Relaxed structures from a DFT study of a regular Zn-O bond near the interface of amorphous HfO2 on amorphous In3GaZn2O8

They can include metastable forms and reference structures, such as a clean host or a free molecule. Learned potentials proposed many of the starting structures, and made any amorphous part.

A reaction's end (Ga10H2Hf40In30O160Zn20), relaxed in r2SCAN:
262
Lattice="11 0 0 0 11 0 0 0 26.6804" pbc="T T T"
O 4.35 5.723 0.325
In 1.729 9.243 0.268
O 5.064 10.996 0.52
Ga 0.846 4.07 0.742
O 3.478 8.248 0.729
In 9.632 1.822 0.95
O 10.519 5.383 0.912
Zn 5.065 1.867 1.072
O 0.408 7.775 1.128
O 7 5.29 1.431
Zn 6.912 7.386 1.425
O 7.429 9.635 1.477
O 8.861 7.329 1.592
In 9.631 9.377 1.798
O 0.584 2.604 1.914
O 0.72 10.192 1.924
In 1.878 0.94 2.011
O 1.944 5.031 1.995
In 4.863 9.494 1.963
In 3.664 6.487 2.104
Zn 7.228 0.404 2.258
In 8.885 5.253 2.33
O 3.57 2.152 2.409
Ga 0.739 6.444 2.404
O 9.245 0.393 2.481
O 6.416 2.257 2.512
Zn 5.928 4.105 2.466
O 9.139 3.188 2.757
O 5.388 7.595 2.763
O 3.14 10.398 2.961
Zn 3.026 3.781 3.307
O 2.127 7.316 3.3
O 4.596 5.007 3.476
O 5.805 10.694 3.539
O 10.52 5.894 3.667
In 1.567 9.223 3.745
Zn 4.279 0.863 3.811
O 10.287 9.076 3.898
Zn 7.754 2.407 3.957
In 10.988 3.4 3.97
O 0.703 1.284 4.247
O 7.897 5.62 4.225
In 9.971 0.118 4.52
In 5.773 6.574 4.66
In 9.249 7.364 4.67
O 1.861 3.889 4.824
O 8.03 0.677 4.945
O 7.288 8.084 4.886
In 6.652 9.937 5.326
O 3.528 1.374 5.457
O 9.798 3.663 5.64
O 7.059 3.08 5.661
O 3.866 6.898 5.729
Ga 8.086 4.642 5.837
O 1.873 9.193 5.809
In 1.56 1.299 6.208
In 2.621 5.252 6.218
O 6.312 5.478 6.341
O 4.752 9.713 6.345
O 10.714 0.08 6.522
O 9.894 7.98 6.541
Ga 3.397 8.445 6.6
Zn 5.495 3.575 6.849
Ga 4.263 0.43 6.872
In 7.64 1.43 6.957
Zn 0.321 9.203 6.978
O 7.479 10.358 7.203
O 5.577 1.569 7.414
O 8.808 5.358 7.418
O 1.009 5.575 7.437
O 3.815 4.195 7.496
In 10.564 4.022 7.664
O 2.72 0.358 7.84
O 0.862 2.327 7.923
Ga 9.125 7.105 7.921
O 9.086 2.333 8.079
Zn 6.43 6.046 8.139
O 2.958 8.098 8.399
In 10.343 0.598 8.568
O 7.527 7.594 8.732
O 6.356 4.056 8.774
O 0.536 9.761 8.872
Zn 1.411 6.714 8.97
In 7.039 9.722 9.104
O 10.393 7.048 9.258
Zn 5.423 1.329 9.431
Zn 2.099 2.054 9.392
In 4.346 4.45 9.544
In 2.654 9.943 9.467
O 4.937 10.405 9.582
O 7.293 1.162 9.706
In 8.035 3.357 9.739
O 5.318 6.403 9.744
O 9.086 10.046 9.725
O 10.048 4.27 9.785
O 3.99 2.454 9.899
O 2.668 5.638 10.179
Ga 10.526 8.803 10.268
O 10.447 1.243 10.518
O 2.291 0.53 10.734
In 3.734 7.35 10.699
O 1.301 7.908 10.736
Ga 9.797 5.937 10.762
In 6.98 7.09 11.016
O 7.99 5.298 11.125
O 6.601 9.11 11.137
O 1.642 3.016 11.185
In 8.566 0.575 11.261
O 9.155 7.685 11.318
In 10.607 3.068 11.636
O 3.485 9.18 11.55
Ga 5.111 10.148 11.574
O 8.491 2.742 11.742
Zn 0.765 0.397 11.871
In 3.558 1.954 11.956
O 4.037 4.094 12.095
In 2.032 4.854 12.077
O 10.828 9.691 12.062
O 5.421 0.906 12.221
O 10.856 5.27 12.164
O 5.221 6.843 12.44
In 1.355 8.34 12.795
Zn 8.081 4.343 12.874
O 8.066 10.667 13.028
In 9.12 8.785 13.107
O 10.762 1.49 13.164
Ga 4.95 5.187 13.219
O 2.276 6.491 13.417
H 7.622 2.11 13.464
O 2.569 0.993 13.557
O 5.171 9.861 13.639
O 6.413 4.264 13.76
O 1.183 3.895 13.929
O 10.673 7.562 13.92
Zn 5.806 8.039 13.937
O 7.659 7.629 13.975
Hf 6.368 0.397 14.232
H 7.655 2.18 14.217
O 9.253 4.622 14.387
Hf 0.053 5.642 14.382
Zn 3.364 10.384 14.352
Zn 9.77 0.658 14.725
Hf 1.147 2.034 14.691
O 2.249 8.777 14.694
O 4.306 5.316 14.982
O 5.203 1.95 15.055
O 8.081 0.28 15.448
Hf 3.104 6.973 15.382
O 0.479 10.928 15.385
Zn 8.283 6.719 15.516
O 10.389 2.395 15.681
Hf 5.815 3.92 15.716
O 4.883 7.977 15.655
O 1.504 5.845 15.933
O 2.447 2.41 16.214
O 5.801 10.771 16.165
O 7.499 2.782 16.311
O 10.008 5.978 16.253
O 3.095 10.757 16.302
Hf 9.255 3.893 16.403
O 6.975 5.437 16.364
Hf 1.365 9.74 16.677
Hf 4.337 1.246 16.823
O 7.64 7.947 17.017
Hf 5.803 8.933 17.18
Hf 7.792 0.919 17.329
O 4.693 3.421 17.317
O 2.501 7.839 17.309
O 10.799 8.299 17.384
O 0.103 4.1 17.602
Hf 0.622 6.428 17.691
O 9.492 10.686 17.676
Hf 1.986 3.324 17.908
O 8.609 4.633 18.207
O 5.937 1.281 18.302
O 9.212 2.063 18.288
Hf 7.072 6.018 18.331
Hf 9.032 8.811 18.324
O 5.301 7.382 18.407
O 4.49 9.888 18.527
O 7.219 10.031 18.504
O 1.289 10.668 18.485
O 3.356 1.907 18.666
O 2.172 5.17 18.741
O 0.878 2.13 19.126
Hf 10.474 0.555 19.25
O 5.974 4.827 19.349
Hf 5.237 3.007 19.426
Hf 10.027 3.666 19.437
Hf 3.591 8.14 19.35
O 10.663 5.861 19.516
O 8.337 7.185 19.477
O 1.469 7.705 19.74
O 10.002 9.472 20.004
Hf 5.898 10.695 20.028
Hf 2.5 0.667 20.072
O 6.817 2.436 20.501
O 4.513 1.029 20.715
O 9.817 1.934 20.731
O 8.701 4.502 20.736
Hf 1.517 5.768 20.653
O 3.618 6.582 20.657
O 2.719 9.695 20.725
O 5.095 9.036 20.915
O 0.641 0.174 21.013
O 0.477 3.984 21.045
O 4.283 3.684 21.131
Hf 9.286 6.347 21.138
Hf 0.701 9.066 21.19
O 7.337 10.658 21.377
O 2.301 1.917 21.707
O 0.094 6.972 21.891
Hf 7.484 3.469 21.994
Hf 0.322 2.137 22.084
O 8.023 7.613 22.09
Hf 4.399 5.485 22.202
O 6.412 5.193 22.386
O 2.262 5.627 22.542
Hf 4.149 2.138 22.64
Hf 3.909 9.123 22.58
Hf 8.206 9.527 22.663
O 1.963 8.554 22.819
O 10.22 9.396 22.801
O 4.196 0.021 23.112
O 8.86 5.367 23.091
O 6.187 2.346 23.257
O 8.89 2.607 23.288
O 4.803 7.357 23.276
O 4.037 4.044 23.615
O 0.609 0.661 23.733
O 0.438 3.238 23.819
Hf 7.261 6.581 23.802
Hf 1.354 6.86 23.828
O 7.275 8.643 24.267
O 8.614 10.916 24.262
Hf 9.728 4.193 24.541
O 3.215 1.827 24.554
Hf 7.519 1.702 24.689
Hf 10.509 10.238 24.693
O 6.133 0.178 24.93
O 10.934 5.898 24.907
O 3.745 9.188 24.86
O 5.761 5.78 24.998
O 2.805 6.293 25.057
O 0.588 8.493 25.244
Hf 4.127 0.108 25.258
Hf 1.18 1.88 25.275
O 8.057 3.499 25.511
O 8.403 6.265 25.502
Hf 3.871 4.298 25.586
Hf 4.489 7.369 25.587
Hf 7.286 9.878 26.078
O 10.847 0.553 26.21
O 10.609 3.113 26.201
O 9.294 9.138 26.222
O 5.308 3.125 26.334
O 2.18 3.5 26.282
Zn 6.766 4.681 26.306
Hf 10.036 7.103 26.352
O 2.389 0.302 26.514
O 6.043 8.278 26.561
O 7.926 0.95 26.655

A reaction's end (Ga10H2Hf40In30O160Zn20), relaxed in r2SCAN:
262
Lattice="11 0 0 0 11 0 0 0 26.6804" pbc="T T T"
O 4.346 5.73 0.327
In 1.723 9.247 0.269
O 5.073 10.993 0.508
Ga 0.838 4.079 0.738
O 3.473 8.252 0.724
O 10.504 5.385 0.904
In 9.625 1.829 0.958
Zn 5.084 1.862 1.075
O 0.401 7.779 1.126
O 7.003 5.292 1.435
Zn 6.91 7.385 1.422
O 7.417 9.649 1.481
O 8.856 7.335 1.589
In 9.62 9.379 1.801
O 0.585 2.608 1.909
O 0.709 10.201 1.91
In 1.876 0.945 2.005
O 1.942 5.046 1.973
In 4.865 9.498 1.961
In 3.662 6.494 2.11
Zn 7.232 0.404 2.303
In 8.886 5.255 2.34
O 3.575 2.148 2.399
Ga 0.736 6.45 2.402
O 9.243 0.394 2.48
O 6.425 2.26 2.517
Zn 5.933 4.105 2.469
O 9.141 3.187 2.758
O 5.387 7.598 2.75
O 3.134 10.4 2.939
Zn 3.03 3.784 3.277
O 2.12 7.327 3.294
O 4.599 5.009 3.466
O 5.791 10.696 3.54
O 10.517 5.905 3.66
In 1.551 9.236 3.724
Zn 4.262 0.858 3.815
O 10.279 9.077 3.893
Zn 7.756 2.429 3.978
In 10.994 3.382 3.974
O 0.696 1.266 4.25
O 7.902 5.607 4.238
In 9.953 0.113 4.524
In 5.786 6.579 4.649
In 9.252 7.362 4.673
O 1.861 3.923 4.774
O 7.298 8.095 4.829
O 8.018 0.691 4.942
In 6.653 9.935 5.319
O 3.508 1.346 5.463
O 9.805 3.665 5.637
O 7.067 3.083 5.687
O 3.861 6.912 5.667
O 1.865 9.251 5.78
Ga 8.09 4.645 5.865
In 1.552 1.19 6.217
In 2.626 5.268 6.173
O 6.323 5.507 6.343
O 4.754 9.702 6.322
O 10.689 0.034 6.518
O 9.905 7.926 6.551
Ga 3.381 8.45 6.552
Zn 5.492 3.569 6.84
Ga 4.265 0.408 6.875
In 7.633 1.411 6.989
Zn 0.329 9.154 6.986
O 7.5 10.331 7.177
O 5.569 1.555 7.403
O 1.032 5.561 7.419
O 3.808 4.205 7.455
O 8.815 5.305 7.469
In 10.618 3.993 7.639
O 2.737 0.317 7.867
O 0.873 2.268 7.911
Ga 9.134 7.063 7.946
O 9.091 2.336 8.089
Zn 6.372 6.077 8.143
O 2.908 8.07 8.309
In 10.332 0.56 8.555
O 6.314 4.048 8.73
O 7.522 7.593 8.708
O 0.555 9.745 8.862
Zn 1.46 6.697 8.958
In 7.052 9.72 9.095
O 10.429 7.032 9.262
Zn 5.433 1.303 9.43
Zn 2.147 1.958 9.353
In 4.314 4.458 9.5
In 2.686 9.843 9.489
O 7.293 1.013 9.612
O 4.94 10.358 9.588
In 8.068 3.502 9.656
O 9.114 10 9.72
O 10.176 4.257 9.755
O 5.271 6.417 9.759
O 4.01 2.453 9.874
O 2.655 5.601 10.227
Ga 10.551 8.778 10.25
O 10.474 1.178 10.502
O 2.342 0.475 10.732
O 1.371 7.935 10.713
Ga 9.813 5.899 10.764
O 8.023 5.301 10.898
In 3.731 7.257 10.916
In 7.007 7.062 10.974
In 8.537 0.559 11.22
O 1.692 2.952 11.209
O 6.67 9.103 11.165
O 9.197 7.652 11.319
In 10.637 3.04 11.52
O 8.527 2.706 11.568
O 3.537 9.158 11.613
Ga 5.158 10.131 11.572
Zn 0.773 0.36 11.806
In 3.609 1.927 11.922
In 2.042 4.782 12.135
O 10.87 9.655 12.079
O 5.479 0.91 12.168
O 4.056 4.064 12.162
O 10.874 5.217 12.185
O 5.305 6.834 12.465
In 1.361 8.295 12.792
O 10.805 1.501 13.132
In 9.151 8.73 13.084
O 8.239 10.677 13.066
Zn 7.942 3.503 13.202
Ga 4.948 5.205 13.255
O 2.51 6.533 13.302
O 2.658 0.962 13.564
O 5.258 9.912 13.638
H 7.601 1.99 13.812
O 6.418 4.364 13.857
O 10.699 7.461 13.894
Zn 5.838 8.083 13.926
O 1.176 3.842 13.993
O 7.682 7.687 14.04
Hf 6.442 0.501 14.254
Zn 3.453 10.312 14.341
O 9.231 4.427 14.429
Hf 10.949 5.528 14.383
Zn 9.699 0.506 14.505
Hf 1.237 1.891 14.636
H 9.97 2.873 14.724
O 2.218 8.785 14.693
O 4.304 5.331 15.04
O 5.163 1.982 15.086
Hf 3.094 6.98 15.364
O 0.45 10.973 15.38
O 8.097 0.239 15.496
O 10.247 2.396 15.536
Zn 8.245 6.752 15.548
O 4.862 8.021 15.638
Hf 5.776 3.909 15.753
O 1.446 5.888 15.868
O 2.387 2.366 16.23
O 5.814 10.828 16.206
O 9.926 5.957 16.26
O 3.089 10.746 16.276
O 7.415 2.759 16.414
O 7.068 5.361 16.424
Hf 9.104 3.941 16.572
Hf 1.358 9.74 16.665
Hf 4.321 1.235 16.848
O 7.598 7.945 17.054
Hf 5.776 8.968 17.172
Hf 7.774 0.905 17.34
O 4.599 3.442 17.344
O 2.466 7.852 17.295
O 10.769 8.302 17.373
O 0.082 4.088 17.569
Hf 0.601 6.428 17.66
O 9.477 10.695 17.714
Hf 1.997 3.334 17.902
O 9.258 2.119 18.212
O 5.912 1.286 18.339
O 8.587 4.677 18.337
Hf 9.017 8.819 18.346
Hf 7.022 6.074 18.365
O 5.274 7.402 18.398
O 4.463 9.908 18.521
O 7.201 10.033 18.519
O 1.286 10.677 18.471
O 3.34 1.9 18.678
O 2.144 5.2 18.709
O 0.885 2.149 19.128
Hf 10.488 0.571 19.241
O 5.935 4.848 19.347
Hf 5.217 3.016 19.441
Hf 3.569 8.16 19.361
Hf 10.063 3.674 19.474
O 10.663 5.868 19.515
O 8.315 7.2 19.505
O 1.464 7.728 19.749
O 9.998 9.473 20.012
Hf 5.882 10.703 20.036
Hf 2.497 0.678 20.091
O 6.818 2.477 20.501
Hf 1.515 5.788 20.646
O 3.608 6.583 20.645
O 4.507 1.046 20.73
O 9.819 1.937 20.712
O 2.709 9.709 20.734
O 8.756 4.488 20.804
O 5.074 9.038 20.906
O 0.631 0.182 21.01
O 0.505 3.984 21.048
O 4.263 3.693 21.138
Hf 9.28 6.358 21.158
Hf 0.69 9.076 21.203
O 7.321 10.672 21.381
O 2.29 1.917 21.725
O 0.088 6.979 21.891
Hf 7.47 3.49 22.01
Hf 0.311 2.136 22.099
O 8.016 7.629 22.1
Hf 4.387 5.499 22.208
O 6.403 5.216 22.378
O 2.255 5.647 22.539
Hf 3.9 9.131 22.591
Hf 4.142 2.15 22.653
Hf 8.198 9.544 22.668
O 1.957 8.562 22.825
O 10.214 9.404 22.805
O 4.191 0.029 23.113
O 8.846 5.394 23.117
O 6.18 2.36 23.261
O 8.895 2.616 23.282
O 4.797 7.366 23.273
O 4.03 4.057 23.619
O 0.6 0.67 23.733
O 0.44 3.248 23.819
Hf 7.247 6.604 23.814
Hf 1.346 6.868 23.838
O 7.262 8.666 24.267
O 8.613 10.932 24.256
Hf 9.729 4.198 24.542
O 3.214 1.836 24.558
Hf 7.519 1.711 24.691
Hf 10.499 10.246 24.703
O 6.13 0.194 24.923
O 10.921 5.907 24.908
O 3.742 9.194 24.858
O 5.748 5.784 24.997
O 2.797 6.301 25.059
O 0.581 8.501 25.244
Hf 4.124 0.115 25.26
Hf 1.178 1.885 25.281
O 8.051 3.516 25.499
O 8.378 6.295 25.517
Hf 3.872 4.303 25.594
Hf 4.481 7.376 25.597
Hf 7.273 9.896 26.088
O 10.845 0.56 26.212
O 10.602 3.115 26.198
O 9.283 9.152 26.222
O 5.307 3.129 26.337
O 2.174 3.506 26.279
Zn 6.766 4.696 26.308
Hf 10.021 7.11 26.359
O 2.386 0.308 26.509
O 7.927 0.965 26.646
O 6.042 8.282 26.559

A reaction's end (Ga10H2Hf40In30O160Zn20), relaxed in HSE06:
262
Lattice="11 0 0 0 11 0 0 0 26.6804" pbc="T T T"
O 4.344 5.78 0.324
In 1.721 9.241 0.263
O 5.045 0.03 0.529
O 3.481 8.287 0.715
Ga 0.835 4.075 0.751
O 10.512 5.394 0.916
In 9.644 1.824 0.954
Zn 5.069 1.888 1.106
O 0.411 7.784 1.115
O 7.035 5.312 1.427
Zn 6.906 7.399 1.419
O 7.431 9.671 1.466
O 8.86 7.358 1.564
In 9.613 9.4 1.79
In 1.906 0.942 1.928
O 0.605 2.589 1.911
O 0.701 10.214 1.895
O 1.943 5.067 1.963
In 4.852 9.523 1.957
In 3.662 6.529 2.101
Zn 7.218 0.417 2.292
O 3.562 2.155 2.432
Zn 5.94 4.137 2.442
In 8.9 5.276 2.35
Ga 0.735 6.461 2.399
O 9.237 0.414 2.48
O 6.45 2.291 2.508
O 9.178 3.215 2.77
O 5.38 7.631 2.753
O 3.111 10.411 2.922
Zn 3.026 3.821 3.268
O 2.119 7.363 3.262
O 4.606 5.043 3.44
O 5.767 10.713 3.543
O 10.494 5.983 3.654
In 1.525 9.254 3.693
Zn 4.205 0.847 3.847
O 10.25 9.106 3.881
Zn 7.769 2.445 3.967
In 0.003 3.354 4.001
O 7.895 5.637 4.237
O 0.652 1.287 4.313
In 9.933 0.122 4.525
In 5.758 6.59 4.657
In 9.224 7.397 4.665
O 1.849 3.996 4.753
O 8 0.685 4.939
O 7.266 8.107 4.863
In 6.616 9.945 5.317
O 3.459 1.321 5.504
O 9.802 3.687 5.638
O 7.065 3.103 5.678
O 3.821 6.914 5.671
O 1.828 9.294 5.741
Ga 8.089 4.663 5.849
In 2.596 5.267 6.211
In 1.516 1.12 6.256
O 6.313 5.522 6.344
O 4.723 9.715 6.317
O 10.636 0.023 6.532
O 9.886 7.922 6.546
Ga 3.336 8.474 6.514
Ga 4.246 0.411 6.914
In 7.613 1.43 6.948
Zn 5.504 3.601 6.868
Zn 0.302 9.164 6.98
O 7.422 10.368 7.196
O 5.556 1.58 7.4
O 8.807 5.309 7.45
O 3.829 4.263 7.484
O 1.016 5.51 7.473
In 10.572 3.971 7.66
O 2.722 0.286 7.905
O 0.84 2.246 7.921
Ga 9.135 7.045 7.935
O 9.071 2.308 8.062
Zn 6.356 6.061 8.161
O 2.813 8.11 8.248
In 10.297 0.574 8.57
O 7.525 7.562 8.728
O 6.329 4.085 8.799
O 0.477 9.76 8.868
Zn 1.465 6.717 8.968
In 7.022 9.676 9.082
O 10.404 7.022 9.274
Zn 5.414 1.329 9.421
Zn 2.117 1.938 9.368
In 4.299 4.466 9.529
In 2.617 9.796 9.519
O 4.999 10.396 9.565
O 7.285 1.241 9.716
In 8.021 3.359 9.723
O 9.034 10.04 9.725
O 10.035 4.236 9.78
O 5.253 6.422 9.809
O 3.976 2.463 9.892
O 2.649 5.638 10.238
Ga 10.501 8.797 10.258
O 10.413 1.198 10.521
O 2.307 0.451 10.739
O 1.319 8.005 10.712
Ga 9.799 5.908 10.758
In 6.985 7.067 10.967
O 7.999 5.29 11.126
In 3.747 7.186 11.096
O 6.634 9.081 11.144
In 8.516 0.575 11.243
O 1.631 2.956 11.192
O 9.16 7.665 11.312
O 3.555 9.148 11.522
Ga 5.148 10.13 11.537
In 10.594 3.027 11.586
O 8.496 2.737 11.736
Zn 0.752 0.384 11.852
In 3.559 1.916 11.931
O 4.024 4.06 12.128
In 2.017 4.777 12.103
O 10.804 9.679 12.078
O 5.417 0.879 12.213
O 10.858 5.232 12.16
O 5.368 6.77 12.518
In 1.316 8.314 12.783
Zn 8.035 4.303 12.863
O 8.069 10.678 13.019
In 9.115 8.782 13.077
O 10.796 1.5 13.164
O 2.579 6.58 13.175
Ga 4.934 5.131 13.269
H 7.667 2.078 13.472
O 2.598 1.004 13.561
O 5.193 9.854 13.654
O 6.394 4.206 13.797
O 10.689 7.492 13.86
O 1.206 3.924 13.95
Zn 5.861 8.05 13.963
O 7.718 7.713 14.075
Hf 6.381 0.387 14.234
H 7.646 2.19 14.222
Zn 3.37 10.374 14.332
O 9.193 4.589 14.403
Hf 10.963 5.58 14.367
O 2.234 8.768 14.648
Zn 9.788 0.678 14.727
Hf 1.17 2.025 14.683
O 4.298 5.301 15.019
O 5.213 1.926 15.085
Hf 3.124 7.001 15.349
O 8.097 0.288 15.447
O 0.503 10.944 15.4
Zn 8.274 6.714 15.567
O 10.415 2.416 15.664
O 4.895 7.974 15.666
Hf 5.813 3.901 15.752
O 1.474 5.916 15.817
O 2.454 2.383 16.225
O 9.997 5.946 16.249
O 5.838 10.767 16.19
O 7.492 2.768 16.336
O 3.119 10.724 16.293
Hf 9.248 3.861 16.429
O 6.965 5.425 16.393
Hf 1.381 9.736 16.687
Hf 4.346 1.22 16.84
O 7.642 7.929 17.066
Hf 5.812 8.927 17.198
Hf 7.794 0.899 17.329
O 4.68 3.392 17.338
O 2.486 7.83 17.262
O 10.797 8.285 17.386
O 0.133 4.108 17.589
Hf 0.639 6.41 17.639
O 9.486 10.681 17.695
Hf 2.012 3.314 17.909
O 8.63 4.641 18.216
O 5.947 1.268 18.325
O 9.242 2.074 18.254
Hf 9.046 8.804 18.347
Hf 7.081 6.016 18.354
O 5.312 7.385 18.427
O 4.501 9.886 18.531
O 7.224 10.022 18.517
O 1.296 10.672 18.485
O 3.365 1.894 18.677
O 2.178 5.183 18.703
O 0.897 2.136 19.126
Hf 10.491 0.567 19.243
O 5.98 4.809 19.339
Hf 5.246 2.993 19.447
Hf 10.052 3.677 19.432
Hf 3.628 8.146 19.399
O 10.69 5.881 19.503
O 8.35 7.184 19.499
O 1.519 7.727 19.758
O 10.022 9.48 20.009
Hf 5.896 10.693 20.029
Hf 2.503 0.68 20.09
O 6.829 2.442 20.517
Hf 1.537 5.785 20.633
O 4.52 1.034 20.724
O 9.837 1.948 20.711
O 8.722 4.503 20.732
O 3.635 6.553 20.653
O 2.725 9.72 20.748
O 5.075 9.025 20.91
O 0.645 0.191 21.008
O 0.493 3.998 21.03
Hf 9.31 6.344 21.139
O 4.305 3.686 21.153
Hf 0.716 9.078 21.195
O 7.327 10.632 21.379
O 2.308 1.929 21.717
O 0.116 6.983 21.881
Hf 7.491 3.491 21.999
Hf 0.328 2.155 22.079
O 8.055 7.61 22.1
Hf 4.399 5.491 22.229
O 6.417 5.212 22.392
O 2.265 5.638 22.533
Hf 3.909 9.144 22.6
Hf 4.16 2.15 22.655
Hf 8.222 9.524 22.662
O 1.972 8.563 22.825
O 10.236 9.403 22.801
O 4.215 0.04 23.122
O 8.865 5.362 23.077
O 6.199 2.361 23.262
O 8.898 2.621 23.281
O 4.799 7.374 23.272
O 4.043 4.05 23.637
O 0.605 0.683 23.721
O 0.429 3.254 23.817
Hf 7.276 6.587 23.8
Hf 1.358 6.867 23.82
O 8.625 10.914 24.246
O 7.293 8.647 24.262
O 3.215 1.829 24.562
Hf 9.722 4.218 24.552
Hf 7.544 1.704 24.674
Hf 10.522 10.253 24.688
O 3.758 9.209 24.847
O 6.145 0.196 24.943
O 10.944 5.914 24.908
O 5.768 5.81 25.002
O 2.819 6.311 25.043
O 0.598 8.511 25.24
Hf 4.136 0.124 25.266
Hf 1.176 1.907 25.259
O 8.043 3.51 25.485
O 8.428 6.248 25.48
Hf 3.855 4.343 25.603
Hf 4.5 7.398 25.587
Hf 7.309 9.896 26.072
O 10.855 0.578 26.192
O 10.6 3.127 26.207
O 9.31 9.155 26.215
O 2.167 3.517 26.278
Zn 6.766 4.69 26.306
O 5.271 3.195 26.404
Hf 10.037 7.115 26.361
O 2.383 0.296 26.504
O 7.962 0.966 26.628
O 6.053 8.31 26.551
